Relaxed structures from a DFT study of an adlayer of CHC on Al-terminated RuAl(100)

They can include metastable forms and reference structures, such as a clean host or a free molecule. Learned potentials proposed many of the starting structures, and made any amorphous part.

A slab (Al48C22H11Ru36), relaxed in rev-vdW-DF2 with the first 48 atoms held:
117
Lattice="10.7907 0 0 -4.1503 9.9606 0 0 0 27.5" pbc="T T F"
Al 0 0 6
Al 4.15 0.83 6
Al 8.3 1.66 6
Al 1.66 2.49 6
Al 5.81 3.32 6
Al -0.83 4.15 6
Al 3.32 4.98 6
Al 7.471 5.81 6
Al 0.83 6.64 6
Al 4.98 7.471 6
Al -1.66 8.3 6
Al 2.49 9.131 6
Ru 2.075 0.415 7.496
Ru 6.225 1.245 7.496
Ru -0.415 2.075 7.496
Ru 3.735 2.905 7.496
Ru 7.886 3.735 7.496
Ru 1.245 4.565 7.496
Ru 5.395 5.395 7.496
Ru -1.245 6.225 7.496
Ru 2.905 7.056 7.496
Ru 7.055 7.886 7.496
Ru 0.415 8.716 7.496
Ru 4.565 9.546 7.496
Al 0 0 8.993
Al 4.15 0.83 8.993
Al 8.3 1.66 8.993
Al 1.66 2.49 8.993
Al 5.81 3.32 8.993
Al -0.83 4.15 8.993
Al 3.32 4.98 8.993
Al 7.471 5.81 8.993
Al 0.83 6.64 8.993
Al 4.98 7.471 8.993
Al -1.66 8.3 8.993
Al 2.49 9.131 8.993
Ru 2.075 0.415 10.489
Ru 6.225 1.245 10.489
Ru -0.415 2.075 10.489
Ru 3.735 2.905 10.489
Ru 7.886 3.735 10.489
Ru 1.245 4.565 10.489
Ru 5.395 5.395 10.489
Ru -1.245 6.225 10.489
Ru 2.905 7.056 10.489
Ru 7.055 7.886 10.489
Ru 0.415 8.716 10.489
Ru 4.565 9.546 10.489
Al 4.188 0.836 11.903
Al 3.315 5.006 11.936
Al 5.006 7.475 11.919
Al -1.652 8.266 11.942
Al 10.773 0.004 11.953
Al 8.298 1.627 11.982
Al 1.607 2.514 11.956
Al 5.816 3.328 11.973
Al -0.806 4.131 11.985
Al 7.486 5.792 11.976
Al 0.821 6.657 11.987
Al 2.461 9.169 11.965
Ru 2.125 0.442 13.344
Ru 2.967 7.128 13.44
Ru 6.169 1.3 13.535
Ru 3.672 2.94 13.463
Ru 1.29 4.59 13.468
Ru 5.344 5.438 13.494
Ru 0.418 8.737 13.487
Ru -0.458 1.999 13.594
Ru 7.959 3.682 13.626
Ru -1.233 6.173 13.636
Ru 7.028 7.863 13.582
Ru 4.563 9.481 13.616
Al 4.082 0.831 14.719
Al -1.632 8.297 14.734
Al 0.335 0.019 14.88
Al 5.713 3.502 14.86
Al 7.328 5.752 14.919
Al 8.145 1.571 15.049
Al 3.249 5.009 15.004
Al 1.074 6.684 14.988
Al -0.518 4.088 15.06
Al 4.832 7.34 15.132
Al 1.675 2.544 15.206
Al 2.496 9.112 15.189
C 3.654 2.763 15.518
C 4.964 9.598 15.458
C 2.184 0.388 15.561
C 7.799 3.75 15.583
C -1.049 6.064 15.617
C 7.205 7.781 15.601
C 5.801 1.517 15.776
C -0.555 1.775 15.797
C 0.138 8.897 15.759
C 9.744 0.509 16.381
C 4.671 2.239 16.368
C 1.149 8.141 16.41
C -1 9.605 16.354
C 6.852 0.888 16.451
C 0.061 2.822 16.512
C 7.099 4.332 16.528
C -0.746 5.77 16.798
C 7.457 7.497 16.795
C 2.876 4.997 16.936
C 4.546 7.545 17.064
H 9.785 0.308 17.458
H 4.583 2.266 17.464
H 1.194 8.096 17.51
H -1.087 9.572 17.452
H 6.872 0.858 17.555
H 0.106 2.808 17.612
H 6.947 4.351 17.605
H -0.478 5.628 17.828
H 7.547 7.373 17.857
C 2.538 4.863 18.107
C 4.374 7.812 18.247
H 2.278 4.776 19.143
H 4.175 7.982 19.287

A slab (Al48C24H12Ru36), relaxed in rev-vdW-DF2 with the first 48 atoms held:
120
Lattice="10.7907 0 0 -4.1503 9.9606 0 0 0 27.5" pbc="T T F"
Al 0 0 6
Al 4.15 0.83 6
Al 8.3 1.66 6
Al 1.66 2.49 6
Al 5.81 3.32 6
Al -0.83 4.15 6
Al 3.32 4.98 6
Al 7.471 5.81 6
Al 0.83 6.64 6
Al 4.98 7.471 6
Al -1.66 8.3 6
Al 2.49 9.131 6
Ru 2.075 0.415 7.496
Ru 6.225 1.245 7.496
Ru -0.415 2.075 7.496
Ru 3.735 2.905 7.496
Ru 7.886 3.735 7.496
Ru 1.245 4.565 7.496
Ru 5.395 5.395 7.496
Ru -1.245 6.225 7.496
Ru 2.905 7.056 7.496
Ru 7.055 7.886 7.496
Ru 0.415 8.716 7.496
Ru 4.565 9.546 7.496
Al 0 0 8.993
Al 4.15 0.83 8.993
Al 8.3 1.66 8.993
Al 1.66 2.49 8.993
Al 5.81 3.32 8.993
Al -0.83 4.15 8.993
Al 3.32 4.98 8.993
Al 7.471 5.81 8.993
Al 0.83 6.64 8.993
Al 4.98 7.471 8.993
Al -1.66 8.3 8.993
Al 2.49 9.131 8.993
Ru 2.075 0.415 10.489
Ru 6.225 1.245 10.489
Ru -0.415 2.075 10.489
Ru 3.735 2.905 10.489
Ru 7.886 3.735 10.489
Ru 1.245 4.565 10.489
Ru 5.395 5.395 10.489
Ru -1.245 6.225 10.489
Ru 2.905 7.056 10.489
Ru 7.055 7.886 10.489
Ru 0.415 8.716 10.489
Ru 4.565 9.546 10.489
Al 8.286 1.643 11.929
Al -0.799 4.127 11.943
Al 7.465 5.805 11.918
Al 4.984 7.483 11.93
Al -1.654 8.307 11.928
Al 6.639 9.958 11.932
Al 4.134 0.842 11.977
Al 1.692 2.487 11.976
Al 5.796 3.324 11.997
Al 3.315 4.934 11.955
Al 0.817 6.645 11.952
Al 2.481 9.164 11.986
Ru 2.907 7.041 13.367
Ru -0.401 2.032 13.467
Ru 7.935 3.725 13.533
Ru 1.257 4.543 13.527
Ru 5.364 5.447 13.505
Ru 7.003 7.87 13.463
Ru 0.412 8.732 13.525
Ru 4.578 9.572 13.504
Ru 2.053 0.393 13.574
Ru 6.194 1.265 13.56
Ru -1.177 6.14 13.565
Ru 3.724 2.953 13.664
Al -1.648 8.172 14.622
Al 7.522 5.816 14.706
Al 8.231 1.626 14.777
Al -4.102 9.946 14.816
Al 4.152 0.87 14.883
Al 4.807 7.487 14.922
Al 3.221 5.123 15.047
Al 1.003 6.606 14.953
Al 1.616 2.543 15.056
Al -0.603 3.987 15.068
Al 5.796 3.597 15.177
Al 2.533 8.771 15.183
C 6.269 1.046 15.546
C -0.635 2.03 15.533
C 7.903 3.644 15.546
C 5.643 5.59 15.597
C -1.126 5.997 15.554
C 3.9 2.932 15.65
C 7.01 7.729 15.68
C 0.125 8.798 15.816
C -2.147 9.671 15.836
C 4.809 9.765 15.754
C 6.361 6.587 16.339
C 9.6 0.991 16.36
C 1.064 7.987 16.437
C -2.927 8.608 16.426
C 4.174 8.705 16.423
C -0.762 9.809 16.436
C 7.396 3.588 16.712
C -0.848 5.482 16.684
C 6.365 0.851 16.778
C 4.382 3.041 16.81
C 1.484 2.417 17.024
C 3.035 5.569 16.961
H 6.469 6.494 17.432
H 3.477 0.001 17.523
H 9.615 1.076 17.457
H 1.138 7.93 17.536
H -2.756 8.402 17.496
H 4.2 8.624 17.522
H -0.649 5.427 17.743
H 6.429 0.647 17.829
H 7.395 3.618 17.79
H 4.388 3.131 17.881
C 1.352 2.359 18.241
C 2.913 5.829 18.151
H 2.794 6.056 19.192
H 1.261 2.325 19.308

A slab (Al48C24H12Ru36), relaxed in rev-vdW-DF2 with the first 48 atoms held:
120
Lattice="10.7907 0 0 -4.1503 9.9606 0 0 0 27.5" pbc="T T F"
Al 0 0 6
Al 4.15 0.83 6
Al 8.3 1.66 6
Al 1.66 2.49 6
Al 5.81 3.32 6
Al -0.83 4.15 6
Al 3.32 4.98 6
Al 7.471 5.81 6
Al 0.83 6.64 6
Al 4.98 7.471 6
Al -1.66 8.3 6
Al 2.49 9.131 6
Ru 2.075 0.415 7.496
Ru 6.225 1.245 7.496
Ru -0.415 2.075 7.496
Ru 3.735 2.905 7.496
Ru 7.886 3.735 7.496
Ru 1.245 4.565 7.496
Ru 5.395 5.395 7.496
Ru -1.245 6.225 7.496
Ru 2.905 7.056 7.496
Ru 7.055 7.886 7.496
Ru 0.415 8.716 7.496
Ru 4.565 9.546 7.496
Al 0 0 8.993
Al 4.15 0.83 8.993
Al 8.3 1.66 8.993
Al 1.66 2.49 8.993
Al 5.81 3.32 8.993
Al -0.83 4.15 8.993
Al 3.32 4.98 8.993
Al 7.471 5.81 8.993
Al 0.83 6.64 8.993
Al 4.98 7.471 8.993
Al -1.66 8.3 8.993
Al 2.49 9.131 8.993
Ru 2.075 0.415 10.489
Ru 6.225 1.245 10.489
Ru -0.415 2.075 10.489
Ru 3.735 2.905 10.489
Ru 7.886 3.735 10.489
Ru 1.245 4.565 10.489
Ru 5.395 5.395 10.489
Ru -1.245 6.225 10.489
Ru 2.905 7.056 10.489
Ru 7.055 7.886 10.489
Ru 0.415 8.716 10.489
Ru 4.565 9.546 10.489
Al 0.004 0.011 11.932
Al 4.157 0.808 11.945
Al 8.301 1.687 11.93
Al 1.638 2.467 11.943
Al 5.828 3.344 11.941
Al -0.839 4.159 11.949
Al 3.334 5.011 11.933
Al 4.978 7.467 11.937
Al -1.644 8.308 11.943
Al 2.456 9.098 11.949
Al 7.465 5.785 11.956
Al 0.826 6.665 11.957
Ru 3.733 2.92 13.369
Ru 1.266 4.57 13.414
Ru 4.527 9.568 13.392
Ru -1.256 6.252 13.453
Ru 2.064 0.378 13.58
Ru 6.247 1.256 13.582
Ru -0.42 2.125 13.575
Ru 7.89 3.705 13.601
Ru 5.389 5.482 13.592
Ru 2.89 7.02 13.619
Ru 7.088 7.889 13.563
Ru 0.418 8.744 13.63
Al 10.644 0.064 14.803
Al 5.639 3.429 14.822
Al 4.148 1.038 14.905
Al 1.832 2.635 14.902
Al -0.666 4.326 14.923
Al 0.763 6.511 14.939
Al 4.989 7.694 14.924
Al 8.351 1.522 15.042
Al 3.226 4.841 14.975
Al 7.713 5.841 15.033
Al 2.687 9.171 15.011
Al -1.569 8.146 15.085
C 2.194 0.532 15.513
C 6.139 1.505 15.527
C -0.171 2.292 15.526
C 8.122 3.779 15.527
C 6.978 8.1 15.5
C 5.643 5.579 15.551
C 3.071 7.103 15.55
C 0.65 8.933 15.57
C 6.412 8.81 16.448
C 2.682 1.157 16.531
C 5.722 2.262 16.503
C 8.595 4.421 16.546
C 0.383 2.786 16.564
C 3.566 7.709 16.58
C 6.201 5.797 16.669
C 1.21 9.237 16.669
C 3.371 4.431 16.902
C 0.696 6.114 16.851
C 8.478 1.15 16.984
C -1.645 8.016 17.059
H 6.368 8.876 17.529
H 2.768 1.231 17.607
H 5.685 2.332 17.583
H 0.512 2.983 17.616
H 8.761 4.477 17.614
H 6.282 5.905 17.738
H 3.637 7.713 17.661
H 1.277 9.302 17.743
C 0.659 5.783 18.027
C 3.491 4.115 18.08
C 8.501 0.918 18.187
C -1.778 7.971 18.273
H 3.577 3.858 19.117
H 0.634 5.511 19.064
H 8.532 0.715 19.239
H -1.837 7.906 19.342

A slab (Al48C24H12Ru36), relaxed in rev-vdW-DF2 with the first 48 atoms held:
120
Lattice="10.7907 0 0 -4.1503 9.9606 0 0 0 27.5" pbc="T T F"
Al 0 0 6
Al 4.15 0.83 6
Al 8.3 1.66 6
Al 1.66 2.49 6
Al 5.81 3.32 6
Al -0.83 4.15 6
Al 3.32 4.98 6
Al 7.471 5.81 6
Al 0.83 6.64 6
Al 4.98 7.471 6
Al -1.66 8.3 6
Al 2.49 9.131 6
Ru 2.075 0.415 7.496
Ru 6.225 1.245 7.496
Ru -0.415 2.075 7.496
Ru 3.735 2.905 7.496
Ru 7.886 3.735 7.496
Ru 1.245 4.565 7.496
Ru 5.395 5.395 7.496
Ru -1.245 6.225 7.496
Ru 2.905 7.056 7.496
Ru 7.055 7.886 7.496
Ru 0.415 8.716 7.496
Ru 4.565 9.546 7.496
Al 0 0 8.993
Al 4.15 0.83 8.993
Al 8.3 1.66 8.993
Al 1.66 2.49 8.993
Al 5.81 3.32 8.993
Al -0.83 4.15 8.993
Al 3.32 4.98 8.993
Al 7.471 5.81 8.993
Al 0.83 6.64 8.993
Al 4.98 7.471 8.993
Al -1.66 8.3 8.993
Al 2.49 9.131 8.993
Ru 2.075 0.415 10.489
Ru 6.225 1.245 10.489
Ru -0.415 2.075 10.489
Ru 3.735 2.905 10.489
Ru 7.886 3.735 10.489
Ru 1.245 4.565 10.489
Ru 5.395 5.395 10.489
Ru -1.245 6.225 10.489
Ru 2.905 7.056 10.489
Ru 7.055 7.886 10.489
Ru 0.415 8.716 10.489
Ru 4.565 9.546 10.489
Al 10.754 0.004 11.926
Al 4.16 0.826 11.943
Al 8.319 1.643 11.941
Al 1.677 2.513 11.927
Al 7.462 5.802 11.931
Al -1.62 8.287 11.933
Al 5.799 3.324 11.974
Al -0.799 4.157 11.969
Al 3.312 4.982 11.969
Al 0.818 6.63 12.009
Al 4.937 7.463 11.972
Al 2.507 9.121 12.005
Ru 2.062 0.436 13.383
Ru 7.029 7.881 13.4
Ru 6.225 1.258 13.495
Ru -0.348 2.029 13.499
Ru 7.959 3.745 13.537
Ru 1.245 4.507 13.528
Ru -1.27 6.215 13.503
Ru 2.885 7.055 13.512
Ru 0.422 8.713 13.541
Ru 3.668 2.94 13.642
Ru 5.342 5.363 13.612
Ru 4.634 9.558 13.562
Al -1.697 8.324 14.679
Al 4.152 0.819 14.783
Al 8.268 1.63 14.783
Al 7.446 5.847 14.758
Al 5.849 3.29 14.968
Al -3.965 9.897 15.019
Al 3.125 5.112 15.072
Al 0.787 6.486 15.111
Al 5.012 7.558 15.058
Al -0.589 4.086 15.165
Al 1.585 2.45 15.346
C 2.137 0.392 15.507
C 6.271 0.939 15.461
C -0.56 2.024 15.516
C 7.915 3.658 15.54
C 7.194 7.969 15.546
Al 2.555 8.524 15.491
C 3.89 2.877 15.614
C 5.467 5.51 15.603
C -1.63 6.369 15.774
C 0.01 8.849 15.787
C 4.824 9.801 15.786
C -1.031 9.726 16.349
C 9.614 1.029 16.371
C -2.641 7.262 16.351
C -0.676 5.602 16.465
C 0.893 8.026 16.509
C 4.276 8.731 16.535
C 6.323 0.58 16.665
C 7.33 3.431 16.656
C 4.427 2.875 16.757
C 5.651 5.81 16.803
C 2.827 5.49 16.982
C 1.45 2.706 17.3
H -2.638 7.365 17.45
H -1.093 9.822 17.445
H 9.633 1.144 17.465
H -0.596 5.643 17.563
H 0.787 7.918 17.601
H 4.402 8.709 17.63
H 6.316 0.484 17.734
H 7.355 3.355 17.733
H 4.475 2.914 17.832
H 5.715 6.017 17.854
C 2.638 5.818 18.146
C 1.256 2.583 18.504
H 2.435 6.071 19.168
H 1.113 2.538 19.565

A slab (Al48C24H12Ru36), relaxed in rev-vdW-DF2 with the first 48 atoms held:
120
Lattice="10.7907 0 0 -4.1503 9.9606 0 0 0 27.5" pbc="T T F"
Al 0 0 6
Al 4.15 0.83 6
Al 8.3 1.66 6
Al 1.66 2.49 6
Al 5.81 3.32 6
Al -0.83 4.15 6
Al 3.32 4.98 6
Al 7.471 5.81 6
Al 0.83 6.64 6
Al 4.98 7.471 6
Al -1.66 8.3 6
Al 2.49 9.131 6
Ru 2.075 0.415 7.496
Ru 6.225 1.245 7.496
Ru -0.415 2.075 7.496
Ru 3.735 2.905 7.496
Ru 7.886 3.735 7.496
Ru 1.245 4.565 7.496
Ru 5.395 5.395 7.496
Ru -1.245 6.225 7.496
Ru 2.905 7.056 7.496
Ru 7.055 7.886 7.496
Ru 0.415 8.716 7.496
Ru 4.565 9.546 7.496
Al 0 0 8.993
Al 4.15 0.83 8.993
Al 8.3 1.66 8.993
Al 1.66 2.49 8.993
Al 5.81 3.32 8.993
Al -0.83 4.15 8.993
Al 3.32 4.98 8.993
Al 7.471 5.81 8.993
Al 0.83 6.64 8.993
Al 4.98 7.471 8.993
Al -1.66 8.3 8.993
Al 2.49 9.131 8.993
Ru 2.075 0.415 10.489
Ru 6.225 1.245 10.489
Ru -0.415 2.075 10.489
Ru 3.735 2.905 10.489
Ru 7.886 3.735 10.489
Ru 1.245 4.565 10.489
Ru 5.395 5.395 10.489
Ru -1.245 6.225 10.489
Ru 2.905 7.056 10.489
Ru 7.055 7.886 10.489
Ru 0.415 8.716 10.489
Ru 4.565 9.546 10.489
Al 8.283 1.675 11.95
Al 1.639 2.495 11.921
Al -0.837 4.131 11.945
Al 7.456 5.825 11.939
Al 2.469 9.133 11.941
Al -4.138 9.959 11.944
Al 4.159 0.82 11.958
Al 5.808 3.313 11.95
Al 3.323 5.004 11.98
Al 0.847 6.639 11.967
Al 4.976 7.455 11.951
Al -1.658 8.306 11.956
Ru 3.679 2.873 13.428
Ru -1.254 6.183 13.415
Ru 4.533 9.522 13.385
Ru 2.053 0.406 13.494
Ru 7.822 3.733 13.485
Ru 7.065 7.9 13.54
Ru 6.197 1.257 13.563
Ru -0.366 2.127 13.572
Ru 1.234 4.528 13.619
Ru 5.437 5.453 13.59
Ru 2.864 7.048 13.616
Ru 0.482 8.768 13.612
Al 8.344 1.505 14.75
Al 5.66 3.278 14.794
Al -1.592 8.109 14.811
Al 6.499 9.929 14.765
Al 0.661 6.559 14.942
Al 4.934 7.592 14.929
Al -1.055 4.254 15.002
Al 3.379 4.756 14.991
Al 7.595 5.886 15.04
Al 4.031 0.906 15.088
Al 1.818 2.425 15.095
Al 2.635 9.235 15.056
C 2.148 0.123 15.496
C 8.001 3.448 15.529
C 5.457 5.237 15.538
C -0.397 1.894 15.57
C 0.974 4.532 15.55
C 2.854 6.749 15.564
C 0.432 8.583 15.566
C 6.297 1.681 15.895
C 7.095 8.314 15.871
C 7.43 2.517 16.398
C -2.579 9.169 16.386
C 5.055 4.53 16.54
C 5.981 7.891 16.549
C 5.214 1.25 16.607
C 0.228 4.711 16.59
C 0.114 7.843 16.575
C 10.176 1.282 16.652
C 2.866 6.148 16.678
C 2.262 2.512 17.021
C 7.974 5.823 16.984
C 3.07 9.196 16.989
H 7.674 2.476 17.471
H -2.373 9.179 17.467
H 5.087 4.339 17.604
H 0.015 7.758 17.65
H 5.886 7.954 17.641
H 10.074 0.993 17.683
H 5.155 1.324 17.701
H 0.146 4.708 17.668
H 2.839 6.037 17.749
C 2.535 2.56 18.215
C 8.213 5.827 18.186
C 3.367 9.256 18.175
H -2.38 5.83 19.24
H 3.617 9.299 19.217
H 2.782 2.582 19.258

A slab (Al48C28H14Ru36), relaxed in rev-vdW-DF2 with the first 48 atoms held:
126
Lattice="10.7907 0 0 -4.1503 9.9606 0 0 0 27.5" pbc="T T F"
Al 0 0 6
Al 4.15 0.83 6
Al 8.3 1.66 6
Al 1.66 2.49 6
Al 5.81 3.32 6
Al -0.83 4.15 6
Al 3.32 4.98 6
Al 7.471 5.81 6
Al 0.83 6.64 6
Al 4.98 7.471 6
Al -1.66 8.3 6
Al 2.49 9.131 6
Ru 2.075 0.415 7.496
Ru 6.225 1.245 7.496
Ru -0.415 2.075 7.496
Ru 3.735 2.905 7.496
Ru 7.886 3.735 7.496
Ru 1.245 4.565 7.496
Ru 5.395 5.395 7.496
Ru -1.245 6.225 7.496
Ru 2.905 7.056 7.496
Ru 7.055 7.886 7.496
Ru 0.415 8.716 7.496
Ru 4.565 9.546 7.496
Al 0 0 8.993
Al 4.15 0.83 8.993
Al 8.3 1.66 8.993
Al 1.66 2.49 8.993
Al 5.81 3.32 8.993
Al -0.83 4.15 8.993
Al 3.32 4.98 8.993
Al 7.471 5.81 8.993
Al 0.83 6.64 8.993
Al 4.98 7.471 8.993
Al -1.66 8.3 8.993
Al 2.49 9.131 8.993
Ru 2.075 0.415 10.489
Ru 6.225 1.245 10.489
Ru -0.415 2.075 10.489
Ru 3.735 2.905 10.489
Ru 7.886 3.735 10.489
Ru 1.245 4.565 10.489
Ru 5.395 5.395 10.489
Ru -1.245 6.225 10.489
Ru 2.905 7.056 10.489
Ru 7.055 7.886 10.489
Ru 0.415 8.716 10.489
Ru 4.565 9.546 10.489
Al 0.04 0.011 11.942
Al 8.285 1.655 11.915
Al 5.791 3.305 11.935
Al -0.827 4.162 11.929
Al 7.479 5.838 11.937
Al 0.824 6.653 11.93
Al 5.034 7.452 11.942
Al 2.485 9.139 11.934
Al 4.079 0.834 11.987
Al 1.669 2.454 11.959
Al 3.352 4.938 11.953
Al -1.68 8.343 11.973
Ru -0.436 2.102 13.448
Ru 7.891 3.735 13.434
Ru 2.951 7.042 13.352
Ru 6.154 1.17 13.53
Ru 3.692 2.884 13.545
Ru 1.27 4.536 13.549
Ru 5.465 5.34 13.514
Ru -1.189 6.309 13.549
Ru 7.059 7.91 13.497
Ru 4.662 9.541 13.499
Ru 0.353 8.767 13.617
Ru 1.935 0.432 13.72
Al 8.245 1.611 14.702
Al 5.818 3.244 14.775
Al -0.831 4.149 14.78
Al 7.545 5.849 14.761
Al 1.044 6.697 14.857
Al 2.594 8.934 14.886
Al 4.855 7.347 15.023
Al 1.576 2.441 15.123
Al 3.433 5.215 15.054
Al 3.923 0.84 15.198
Al -1.778 8.476 15.217
C 6.323 1.208 15.542
C 3.806 3.086 15.524
C 1.39 4.723 15.484
C -1.16 6.103 15.544
C 6.946 7.818 15.479
C 4.622 9.442 15.459
C -0.788 2.168 15.552
C 7.951 3.669 15.624
C 0.595 8.627 15.552
Al 0.07 0.344 15.734
C 5.848 5.122 15.762
C 8.986 2.892 16.298
C 6.927 4.376 16.382
C 4.821 5.838 16.429
C 1.762 5.452 16.491
C 4.019 8.827 16.454
C 1.262 8.211 16.568
C 6.646 1.253 16.747
C 3.967 3.35 16.735
C -1.067 5.64 16.704
C 6.782 7.521 16.689
C 1.337 2.585 17.081
C 3.986 0.792 17.199
C -1.621 8.343 17.209
H 8.99 2.814 17.397
H 6.958 4.35 17.483
H 4.787 5.869 17.533
H 4.09 8.788 17.538
H 1.797 5.478 17.572
H 1.327 8.159 17.645
C 10.608 0.074 17.693
H -0.987 5.405 17.748
H 6.695 7.412 17.749
H 6.873 1.258 17.795
H 4.024 3.483 17.794
C 1.139 2.75 18.279
C 4.09 0.87 18.415
C -1.619 8.148 18.416
C 6.073 9.953 18.853
H 0.976 2.792 19.337
H 4.091 0.895 19.486
H -1.633 8.079 19.486
H 5.816 9.897 19.893

A slab (Al48C28H14Ru36), relaxed in rev-vdW-DF2 with the first 48 atoms held:
126
Lattice="10.7907 0 0 -4.1503 9.9606 0 0 0 27.5" pbc="T T F"
Al 0 0 6
Al 4.15 0.83 6
Al 8.3 1.66 6
Al 1.66 2.49 6
Al 5.81 3.32 6
Al -0.83 4.15 6
Al 3.32 4.98 6
Al 7.471 5.81 6
Al 0.83 6.64 6
Al 4.98 7.471 6
Al -1.66 8.3 6
Al 2.49 9.131 6
Ru 2.075 0.415 7.496
Ru 6.225 1.245 7.496
Ru -0.415 2.075 7.496
Ru 3.735 2.905 7.496
Ru 7.886 3.735 7.496
Ru 1.245 4.565 7.496
Ru 5.395 5.395 7.496
Ru -1.245 6.225 7.496
Ru 2.905 7.056 7.496
Ru 7.055 7.886 7.496
Ru 0.415 8.716 7.496
Ru 4.565 9.546 7.496
Al 0 0 8.993
Al 4.15 0.83 8.993
Al 8.3 1.66 8.993
Al 1.66 2.49 8.993
Al 5.81 3.32 8.993
Al -0.83 4.15 8.993
Al 3.32 4.98 8.993
Al 7.471 5.81 8.993
Al 0.83 6.64 8.993
Al 4.98 7.471 8.993
Al -1.66 8.3 8.993
Al 2.49 9.131 8.993
Ru 2.075 0.415 10.489
Ru 6.225 1.245 10.489
Ru -0.415 2.075 10.489
Ru 3.735 2.905 10.489
Ru 7.886 3.735 10.489
Ru 1.245 4.565 10.489
Ru 5.395 5.395 10.489
Ru -1.245 6.225 10.489
Ru 2.905 7.056 10.489
Ru 7.055 7.886 10.489
Ru 0.415 8.716 10.489
Ru 4.565 9.546 10.489
Al 4.13 0.822 11.945
Al 1.655 2.506 11.941
Al 3.317 4.96 11.914
Al 5.02 7.496 11.925
Al 2.489 9.154 11.938
Al 6.614 9.925 11.945
Al 8.331 1.649 11.96
Al 5.828 3.321 11.967
Al -0.824 4.142 11.962
Al 7.498 5.821 11.984
Al 0.805 6.63 11.964
Al -1.72 8.318 11.999
Ru 3.725 2.888 13.445
Ru 5.392 5.445 13.403
Ru 2.965 7.043 13.39
Ru 1.968 0.468 13.521
Ru 6.202 1.251 13.516
Ru 7.966 3.69 13.508
Ru 1.274 4.551 13.498
Ru 0.374 8.739 13.521
Ru 4.565 9.505 13.476
Ru -1.272 6.276 13.602
Ru -0.273 1.982 13.656
Ru 6.987 7.905 13.692
Al 8.302 1.566 14.76
Al -0.737 4.144 14.838
Al 3.426 5.048 14.832
Al 1 6.618 14.828
Al 2.553 9.037 14.815
Al 5.802 3.432 14.926
Al 3.975 0.891 14.969
Al 7.304 5.637 15.021
Al -1.724 8.477 15.036
Al 4.788 7.421 15.208
Al 10.709 0.005 15.296
C 3.768 3.012 15.403
C 1.4 4.579 15.497
C 0.588 8.596 15.455
C 5.876 1.095 15.578
C -1.207 6.082 15.594
C 4.493 9.607 15.633
C 8.06 3.484 15.698
C 6.921 7.607 15.65
C -0.461 2.279 15.786
C 1.357 8.01 16.344
C 9.108 2.769 16.399
C 4.135 3.736 16.406
C 7.016 4.139 16.38
C 7.894 0.129 16.729
C 6.573 0.723 16.718
C 1.571 4.843 16.711
C -1.105 5.737 16.788
C 6.944 7.078 16.792
C -1.444 8.726 16.968
C 4.234 6.921 17.059
C 0.123 0.049 17.311
H 1.504 7.952 17.418
Al 0.699 2.11 17.496
H 8.978 2.752 17.491
H 4.248 3.878 17.47
H 6.971 4.091 17.481
H 6.075 0.778 17.699
H 4.175 9.934 17.731
H 1.729 5.037 17.755
H -1.037 5.467 17.828
H 6.961 6.904 17.85
C 2.517 2.007 18.178
C 3.933 6.694 18.228
C -1.226 8.835 18.167
C 10.617 0.166 18.505
C 3.492 1.957 18.913
C -0.11 3.208 18.923
H 3.68 6.482 19.249
H -1.089 8.991 19.217
H 4.372 1.897 19.524
H 10.459 0.198 19.567
C -0.534 3.87 19.861
H -0.898 4.437 20.695
